Relaxed structures from a DFT study of these cases:
- the reaction Co(CH3CN)* + CH3CN(g) → Co(CH3CN)2* at a top Co atom (originally bonded to 5 Cl) on CoCl2(10-14)
- the reaction Co(CH3CN)2* + 2 Cl* → Co vacancy + CoCl2(CH3CN)2(g) at a top Co atom (originally bonded to 5 Cl) on CoCl2(10-14)
- the reaction Co* + 2 Cl* → Co vacancy + CoCl2(g) at a top Co atom (originally bonded to 5 Cl) on CoCl2(10-14)
- the reaction Co* + 2 Cl* + 2 CH3CN(g) → Co vacancy + CoCl2(CH3CN)2(g) at a top Co atom (originally bonded to 5 Cl) on CoCl2(10-14)
- the etch reaction CoCl2(s) + 2 CH3CN(g) → CoCl2(CH3CN)2(g) of bulk CoCl2 (R-3m)
- a top Co atom (originally bonded to 5 Cl) carrying 1 CH3CN on CoCl2(10-14)
- a top Co atom (originally bonded to 5 Cl) carrying 2 CH3CN on CoCl2(10-14)

They can include metastable forms and reference structures, such as a clean host or a free molecule. Learned potentials proposed many of the starting structures, and made any amorphous part.

A slab (4 C, 48 Cl, 24 Co, 6 H and 2 N atoms, net moment 72 μB), relaxed in r2SCAN+rVV10 with the first 18 atoms held:
84
Lattice="12.6963 0 0 4.9352 11.6979 0 0 0 27.5" pbc="T T F"
Cl 12.586 0.162 6.004
Cl 2.826 2.115 6
Cl 5.766 4.064 6.002
Cl 8.706 6.013 6.003
Cl 11.646 7.96 6.004
Cl 14.584 9.909 6.005
Cl 7.898 0.851 6.411
Cl 10.836 2.801 6.411
Cl 13.774 4.753 6.413
Cl 4.016 6.702 6.414
Cl 6.955 8.65 6.414
Cl 9.894 10.598 6.411
Co 10.335 0.365 6.519
Co 13.272 2.317 6.518
Co 3.514 4.268 6.518
Co 6.454 6.216 6.52
Co 9.395 8.165 6.52
Co 12.332 10.114 6.519
Co 7.805 0.989 8.811
Co 10.737 2.951 8.808
Cl 8.345 3.351 8.849
Co 13.668 4.934 8.83
Co 6.831 8.817 8.831
Co 9.795 10.751 8.809
Cl 10.202 0.565 8.855
Cl 5.418 1.413 8.852
Cl 13.139 2.536 8.852
Cl 3.374 4.482 8.857
Cl 11.277 5.31 8.871
Cl 6.311 6.429 8.858
Co 3.907 6.864 8.869
Cl 14.24 7.27 8.942
Cl 9.246 8.377 8.853
Cl 4.454 9.199 8.939
Cl 12.2 10.314 8.855
Cl 7.412 11.168 8.873
Cl 10.654 3.029 11.24
Cl 9.758 10.865 11.246
Cl 0.067 0.039 11.311
Cl 7.731 1.094 11.254
Co 5.364 1.515 11.272
Cl 2.987 1.974 11.307
Co 8.281 3.439 11.268
Cl 5.881 3.903 11.28
Cl 13.585 5.004 11.27
Co 11.206 5.375 11.309
Cl 8.773 5.813 11.307
Cl 3.863 6.932 11.349
Cl 11.685 7.753 11.316
Cl 6.798 8.921 11.269
Co 7.381 11.256 11.31
Co 14.156 7.401 11.431
Co 4.363 9.327 11.424
Cl 14.738 9.676 11.483
Co 12.582 0.137 13.62
Co 2.825 2.091 13.639
Co 5.72 4.073 13.594
Co 8.719 5.975 13.643
Co 11.646 7.945 13.628
Cl 5.304 1.669 13.735
Cl 8.165 3.54 13.701
Cl 11.053 5.404 13.722
Cl 7.409 11.415 13.723
Cl 13.85 7.282 13.833
Cl 4.607 9.547 13.828
Cl 10.355 0.711 14.061
Cl 11.971 10.219 14.091
Cl 13.315 2.246 14.282
Cl 3.51 4.245 14.277
Cl 6.473 6.141 14.335
Cl 9.413 8.078 14.282
Co 13.796 11.076 15.044
H 3.454 7.018 15.424
N 14.739 9.705 16.046
N 7.971 0.753 16.148
C 15.405 8.777 16.184
C 3.534 7.613 16.337
H 7.044 3.723 16.408
C 7.373 1.678 16.477
H 4.574 7.912 16.47
H 5.585 2.724 16.585
C 6.627 2.836 16.89
H 3.194 7.018 17.186
H 6.681 2.951 17.973

A slab (4 C, 48 Cl, 24 Co, 6 H and 2 N atoms, net moment 72 μB), relaxed in r2SCAN+rVV10 with the first 18 atoms held:
84
Lattice="12.6963 0 0 4.9352 11.6979 0 0 0 27.5" pbc="T T F"
Cl 12.586 0.162 6.004
Cl 2.826 2.115 6
Cl 5.766 4.064 6.002
Cl 8.706 6.013 6.003
Cl 11.646 7.96 6.004
Cl 14.584 9.909 6.005
Cl 7.898 0.851 6.411
Cl 10.836 2.801 6.411
Cl 13.774 4.753 6.413
Cl 4.016 6.702 6.414
Cl 6.955 8.65 6.414
Cl 9.894 10.598 6.411
Co 10.335 0.365 6.519
Co 13.272 2.317 6.518
Co 3.514 4.268 6.518
Co 6.454 6.216 6.52
Co 9.395 8.165 6.52
Co 12.332 10.114 6.519
Co 7.805 0.996 8.814
Co 10.742 2.94 8.817
Cl 8.356 3.353 8.843
Co 13.669 4.914 8.823
Co 3.899 6.887 8.841
Co 6.836 8.819 8.84
Co 9.787 10.758 8.813
Cl 10.209 0.561 8.86
Cl 5.424 1.41 8.856
Cl 13.14 2.519 8.857
Cl 3.371 4.494 8.855
Cl 11.283 5.296 8.861
Cl 6.298 6.44 8.857
Cl 14.217 7.279 8.9
Cl 9.246 8.378 8.85
Cl 4.454 9.238 8.93
Cl 12.202 10.319 8.853
Cl 7.398 11.159 8.895
Cl 9.767 10.851 11.241
Cl 7.749 1.109 11.257
Co 5.378 1.506 11.296
Cl 2.997 1.939 11.283
Cl 10.656 3.035 11.264
Co 8.275 3.464 11.263
Cl 5.884 3.904 11.256
Cl 13.592 4.994 11.261
Co 11.21 5.38 11.296
Cl 8.803 5.835 11.263
Cl 3.827 6.975 11.293
Co 14.133 7.363 11.347
Cl 11.711 7.754 11.276
Cl 6.801 8.892 11.286
Co 7.37 11.252 11.342
Co 4.395 9.357 11.383
Cl 14.67 9.731 11.502
Cl 5.024 11.665 11.55
Co 2.854 2.104 13.61
Co 5.682 4.104 13.583
Co 8.631 6.039 13.591
Co 11.563 7.974 13.603
Cl 5.319 1.702 13.727
Cl 8.152 3.616 13.691
Cl 11.061 5.505 13.719
Cl 13.938 7.394 13.756
Cl 4.324 9.429 13.784
Cl 7.581 11.357 13.774
Co 14.498 9.83 13.938
Cl 13.299 2.234 14.032
Cl 12.162 10.129 14.071
Cl 3.454 4.28 14.154
Cl 6.389 6.23 14.163
Cl 9.324 8.148 14.184
Co 5.28 11.572 14.225
N 9.983 0.103 14.252
C 10.163 1.067 14.857
H 10.705 3.067 15.046
C 10.408 2.225 15.671
N 14.813 9.475 15.939
H 9.5 2.48 16.219
H 11.22 1.978 16.359
Cl 5.109 11.469 16.444
C 15.474 9.178 16.831
H 4.61 8.533 17.505
C 16.327 8.778 17.917
H 15.906 7.911 18.427
H 16.449 9.607 18.613

A slab (4 C, 48 Cl, 24 Co, 6 H and 2 N atoms, net moment 72 μB), relaxed in r2SCAN+rVV10 with the first 18 atoms held:
84
Lattice="12.6963 0 0 4.9352 11.6979 0 0 0 27.5" pbc="T T F"
Cl 12.586 0.162 6.004
Cl 2.826 2.115 6
Cl 5.766 4.064 6.002
Cl 8.706 6.013 6.003
Cl 11.646 7.96 6.004
Cl 14.584 9.909 6.005
Cl 7.898 0.851 6.411
Cl 10.836 2.801 6.411
Cl 13.774 4.753 6.413
Cl 4.016 6.702 6.414
Cl 6.955 8.65 6.414
Cl 9.894 10.598 6.411
Co 10.335 0.365 6.519
Co 13.272 2.317 6.518
Co 3.514 4.268 6.518
Co 6.454 6.216 6.52
Co 9.395 8.165 6.52
Co 12.332 10.114 6.519
Co 7.805 0.99 8.81
Co 10.736 2.951 8.808
Cl 8.344 3.352 8.849
Co 13.669 4.933 8.83
Co 6.83 8.818 8.831
Co 9.795 10.752 8.809
Cl 10.202 0.566 8.855
Cl 5.418 1.413 8.852
Cl 13.138 2.536 8.852
Cl 3.374 4.482 8.857
Cl 11.276 5.311 8.871
Cl 6.311 6.429 8.858
Co 3.908 6.865 8.868
Cl 14.239 7.27 8.937
Cl 9.245 8.377 8.853
Cl 4.456 9.2 8.938
Cl 12.199 10.315 8.855
Cl 7.412 11.17 8.872
Cl 10.652 3.031 11.241
Cl 9.755 10.865 11.247
Cl 0.067 0.041 11.311
Cl 7.731 1.096 11.254
Co 5.364 1.514 11.274
Cl 2.986 1.976 11.309
Co 8.279 3.441 11.268
Cl 5.878 3.904 11.28
Cl 13.585 5.005 11.268
Co 11.206 5.376 11.307
Cl 8.775 5.816 11.306
Cl 3.862 6.932 11.345
Cl 11.686 7.753 11.316
Cl 6.798 8.923 11.27
Co 7.378 11.26 11.309
Co 14.157 7.405 11.424
Co 4.364 9.325 11.426
Cl 14.739 9.679 11.476
Co 12.585 0.139 13.621
Co 2.824 2.092 13.641
Co 5.72 4.079 13.592
Co 8.717 5.984 13.641
Co 11.65 7.94 13.629
Cl 5.302 1.672 13.734
Cl 8.163 3.547 13.702
Cl 11.053 5.409 13.724
Cl 7.404 11.417 13.725
Cl 13.859 7.285 13.826
Cl 4.595 9.551 13.828
Cl 10.356 0.71 14.057
Cl 11.98 10.217 14.086
Cl 13.313 2.253 14.279
Cl 3.511 4.246 14.285
Cl 6.47 6.151 14.325
Cl 9.415 8.084 14.279
Co 13.801 11.075 15.045
H 4.397 7.683 15.921
H 2.915 6.714 15.965
N 7.97 0.752 16.145
N 14.725 9.695 16.06
C 15.35 8.745 16.231
H 7.064 3.729 16.386
C 3.436 7.557 16.425
C 7.378 1.681 16.47
H 5.597 2.743 16.572
C 6.64 2.849 16.875
H 3.589 7.372 17.488
H 6.697 2.972 17.957

A slab (4 C, 48 Cl, 24 Co, 6 H and 2 N atoms, net moment 72 μB), relaxed in r2SCAN+rVV10 with the first 18 atoms held:
84
Lattice="12.6963 0 0 4.9352 11.6979 0 0 0 27.5" pbc="T T F"
Cl 12.586 0.162 6.004
Cl 2.826 2.115 6
Cl 5.766 4.064 6.002
Cl 8.706 6.013 6.003
Cl 11.646 7.96 6.004
Cl 14.584 9.909 6.005
Cl 7.898 0.851 6.411
Cl 10.836 2.801 6.411
Cl 13.774 4.753 6.413
Cl 4.016 6.702 6.414
Cl 6.955 8.65 6.414
Cl 9.894 10.598 6.411
Co 10.335 0.365 6.519
Co 13.272 2.317 6.518
Co 3.514 4.268 6.518
Co 6.454 6.216 6.52
Co 9.395 8.165 6.52
Co 12.332 10.114 6.519
Co 7.8 0.993 8.813
Cl 5.413 1.4 8.841
Cl 13.135 2.536 8.85
Co 10.73 2.961 8.813
Co 13.664 4.929 8.838
Co 3.889 6.881 8.84
Co 6.844 8.811 8.823
Co 9.803 10.739 8.818
Cl 10.197 0.565 8.853
Cl 8.343 3.347 8.853
Cl 3.369 4.501 8.856
Cl 11.29 5.318 8.892
Cl 6.3 6.438 8.856
Cl 14.203 7.286 8.929
Cl 9.259 8.368 8.858
Cl 4.452 9.224 8.896
Cl 12.204 10.309 8.86
Cl 7.421 11.157 8.858
Cl 10.65 3.018 11.24
Cl 0.052 0.02 11.275
Cl 7.716 1.091 11.257
Co 5.341 1.52 11.261
Cl 2.951 1.953 11.259
Co 8.272 3.431 11.292
Cl 5.866 3.894 11.253
Cl 13.61 4.986 11.284
Co 11.216 5.385 11.337
Cl 8.802 5.792 11.281
Cl 3.831 6.987 11.294
Cl 6.801 8.914 11.258
Co 4.403 9.34 11.341
Cl 9.747 10.858 11.263
Co 7.369 11.257 11.292
Co 14.115 7.388 11.384
Cl 11.748 7.705 11.544
Cl 14.71 9.767 11.503
Co 12.618 0.242 13.603
Co 2.839 2.202 13.585
Co 5.762 4.171 13.577
Co 8.704 5.988 13.606
Cl 5.245 1.696 13.69
Cl 8.112 3.565 13.731
Cl 7.313 11.443 13.717
Cl 11.042 5.223 13.776
Cl 14.07 7.487 13.789
Cl 4.457 9.525 13.752
Co 14.687 9.96 13.933
Cl 9.471 8.113 14.023
Cl 10.398 0.529 14.077
Cl 6.467 6.292 14.143
Cl 13.325 2.379 14.178
Cl 3.531 4.344 14.152
Co 11.731 7.416 14.244
N 12.705 10.343 14.251
C 11.747 10.553 14.856
H 9.694 10.831 15.038
C 10.583 10.777 15.668
N 14.894 9.558 15.936
H 5.762 0.014 16.216
H 10.492 9.931 16.353
Cl 11.877 7.551 16.463
C 14.928 8.942 16.905
H 14.078 7.494 18.091
H 15.865 7.528 18.099
C 14.961 8.137 18.096
H 14.949 8.774 18.98

A molecule (4 C, 2 Cl, 1 Co, 6 H and 2 N atoms, net moment 3 μB), relaxed in r2SCAN+rVV10:
15
pbc="F F F"
Co -0.474 -0.744 1.123
Cl 0.481 -0.464 3.059
Cl -2.141 -2.121 0.872
N -1.13 1.018 0.576
C -1.653 2.033 0.437
C -2.319 3.301 0.279
H -1.965 4 1.037
H -2.115 3.713 -0.709
H -3.395 3.167 0.394
N 0.929 -1.337 -0.107
C 1.762 -1.866 -0.698
C 2.804 -2.543 -1.426
H 3.697 -2.618 -0.806
H 2.473 -3.546 -1.695
H 3.047 -1.993 -2.336

A molecule (4 C, 2 Cl, 1 Co, 6 H and 2 N atoms, net moment 1 μB), relaxed in r2SCAN+rVV10:
15
pbc="F F F"
Co 0.002 0.003 0.001
Cl 1.651 0.8 -1.174
Cl -1.646 -0.792 1.178
N -1.185 0.964 -1.011
C -1.931 1.565 -1.645
C -2.867 2.316 -2.441
H -2.659 3.382 -2.352
H -2.781 2.027 -3.489
H -3.885 2.122 -2.1
N 1.188 -0.959 1.012
C 1.932 -1.562 1.646
C 2.865 -2.319 2.441
H 2.452 -2.492 3.435
H 3.06 -3.281 1.967
H 3.804 -1.774 2.533
